Relaxed surfaces of FeAgPd6 (Fm-3m)

Miller indices refer to the conventional cell with roughly a = 7.8 Å. A slab's termination, or an adsorbate's site, needn't be the most stable one. Unless it was free, the lattice is the bulk crystal's, which may come from another functional.

A (111) slab (3 Ag, 3 Fe and 18 Pd atoms, net moment 15.4 μB), relaxed in r2SCAN with the first 8 atoms held:
24
Lattice="5.5269 0 0 -2.7634 4.7864 0 0 0 25.6817" pbc="T T F"
Pd 0 1.595 11.713
Ag 2.763 1.595 11.713
Pd -1.382 3.989 11.713
Pd 1.382 3.989 11.713
Pd 1.382 0.798 13.969
Pd 4.145 0.798 13.969
Fe 0 3.191 13.969
Pd 2.763 3.191 13.969
Ag 0 3.191 7.074
Pd 1.359 0.785 7.267
Pd 4.168 0.785 7.267
Pd 2.763 3.217 7.267
Fe 0 0 9.432
Pd -1.372 2.399 9.454
Pd 1.372 2.399 9.454
Pd 0 4.775 9.454
Pd -1.373 2.398 16.226
Pd 1.373 2.398 16.226
Pd 0 4.776 16.226
Ag 0 0 16.258
Fe 2.763 1.595 18.265
Pd 0 1.603 18.518
Pd -1.376 3.985 18.518
Pd 1.376 3.985 18.518

A (100) slab (3 Ag, 3 Fe and 18 Pd atoms, net moment 15.4 μB), relaxed in r2SCAN with the first 8 atoms held:
24
Lattice="5.5269 0 0 0 5.5269 0 0 0 24.1702" pbc="T T F"
Pd 1.382 1.382 11.108
Pd 4.145 1.382 11.108
Pd 1.382 4.145 11.108
Pd 4.145 4.145 11.108
Ag 0 0 13.062
Pd 2.763 0 13.062
Pd 0 2.763 13.062
Fe 2.763 2.763 13.062
Pd 1.346 1.346 7.253
Pd 4.181 1.346 7.253
Pd 1.346 4.181 7.253
Pd 4.181 4.181 7.253
Fe 0 0 9.098
Ag 2.763 2.763 9.133
Pd 2.763 0 9.164
Pd 0 2.763 9.164
Pd 1.405 1.405 15.034
Pd 4.121 1.405 15.034
Pd 1.405 4.121 15.034
Pd 4.121 4.121 15.034
Fe 0 0 16.651
Pd 2.763 0 16.965
Pd 0 2.763 16.965
Ag 2.763 2.763 17.143

A (110) slab (4 Ag, 4 Fe and 24 Pd atoms, net moment 21.1 μB), relaxed in r2SCAN with the first 16 atoms held:
32
Lattice="5.5269 0 0 0 7.8162 0 0 0 24.072" pbc="T T F"
Pd 1.382 1.954 9.963
Pd 4.145 1.954 9.963
Pd 1.382 5.862 9.963
Pd 4.145 5.862 9.963
Pd 0 0 11.345
Ag 2.763 0 11.345
Pd 0 3.908 11.345
Fe 2.763 3.908 11.345
Pd 1.382 1.954 12.727
Pd 4.145 1.954 12.727
Pd 1.382 5.862 12.727
Pd 4.145 5.862 12.727
Fe 0 0 14.109
Pd 2.763 0 14.109
Ag 0 3.908 14.109
Pd 2.763 3.908 14.109
Pd 1.353 1.766 7.277
Pd 4.174 1.766 7.277
Pd 1.353 6.051 7.277
Pd 4.174 6.051 7.277
Ag 0 3.908 8.411
Fe 0 0 8.591
Pd 2.763 0 8.634
Pd 2.763 3.908 8.569
Pd 1.396 1.989 15.569
Pd 4.131 1.989 15.569
Pd 1.396 5.827 15.569
Pd 4.131 5.827 15.569
Pd 0 0 16.65
Fe 2.763 3.908 16.577
Ag 2.763 0 16.947
Pd 0 3.908 16.891

A (331) slab (6 Ag, 6 Fe and 36 Pd atoms, net moment 31.6 μB), relaxed in r2SCAN with the first 16 atoms held:
48
Lattice="5.5269 0 0 2.7634 12.0455 0 0 0 24.2624" pbc="T T F"
Fe 2.763 4.438 10.786
Pd 5.527 4.438 10.786
Pd 4.145 10.461 10.786
Pd 6.909 10.461 10.786
Ag 2.763 0.634 11.683
Pd 5.527 0.634 11.683
Pd 4.145 6.657 11.683
Pd 6.909 6.657 11.683
Pd 1.382 2.853 12.579
Pd 4.145 2.853 12.579
Pd 2.763 8.876 12.579
Fe 5.527 8.876 12.579
Pd 2.763 5.072 13.476
Ag 5.527 5.072 13.476
Pd 4.145 11.095 13.476
Pd 6.909 11.095 13.476
Pd 2.763 7.639 7.225
Pd 1.35 1.431 7.353
Pd 4.177 1.431 7.353
Fe 5.527 7.705 7.541
Ag 5.527 3.808 7.933
Pd 4.14 9.873 8.033
Pd 6.914 9.873 8.033
Pd 2.763 3.802 8.189
Pd 4.156 6.006 8.922
Pd 6.898 6.006 8.922
Fe 2.763 12.039 9.039
Pd 5.527 11.974 9
Pd 1.373 2.231 9.897
Pd 4.154 2.231 9.897
Ag 2.763 8.245 9.861
Pd 5.527 8.263 9.92
Pd 4.159 7.326 14.347
Pd 6.895 7.326 14.347
Fe 5.527 1.238 14.375
Pd 2.763 1.314 14.392
Pd 1.411 3.548 15.323
Pd 4.116 3.548 15.323
Pd 5.527 9.522 15.282
Ag 2.763 9.528 15.403
Fe 2.763 5.775 15.96
Pd 4.141 11.78 16.119
Pd 6.913 11.78 16.119
Pd 5.527 5.631 16.194
Pd 5.527 1.905 16.865
Pd 4.124 7.721 16.997
Pd 6.929 7.721 16.997
Ag 2.763 1.94 17.138
